Relaxed structures: Rb2Mg3SiAs4

In Rb2Mg3SiAs4, a fraction x of the Rb atoms was replaced by Cs. Every composition used one cell of 10 atoms with 2 of these sites, and the atoms and the lattice relaxed.

Rb2Mg3SiAs4 (C222), relaxed in PBEsol:
{"group": "C222", "cell": {"a": 6.062, "b": 14.386, "c": 6.055}, "sites": [["As", "8l", 0.2258, 0.1033, 0.7258], ["Mg", "2a", 0, 0, 0], ["Mg", "2b", 0, 0.5, 0], ["Mg", "2c", 0, 0.5, 0.5], ["Rb", "4k", 0.25, 0.25, 0.2526], ["Si", "2d", 0, 0, 0.5]]}

CsRbMg3SiAs4 (P2), relaxed in PBEsol:
{"group": "P2", "cell": {"a": 6.088, "b": 6.078, "c": 7.861, "beta": 111.6}, "sites": [["As", "2e", 0.1298, 0.7237, 0.7978], ["As", "2e", 0.3213, 0.2725, 0.2016], ["Cs", "1d", 0.5, 0.757, 0.5], ["Mg", "1a", 0, 0.9981, 0], ["Mg", "1c", 0.5, 0.4985, 0], ["Mg", "1c", 0.5, 0.9983, 0], ["Rb", "1b", 0, 0.2565, 0.5], ["Si", "1a", 0, 0.4991, 0]]}

Cs2Mg3SiAs4 (C222), relaxed in PBEsol:
{"group": "C222", "cell": {"a": 6.109, "b": 14.83, "c": 6.096}, "sites": [["As", "8l", 0.226, 0.099, 0.7256], ["Cs", "4k", 0.25, 0.25, 0.2456], ["Mg", "2a", 0, 0, 0], ["Mg", "2b", 0, 0.5, 0], ["Mg", "2c", 0, 0.5, 0.5], ["Si", "2d", 0, 0, 0.5]]}
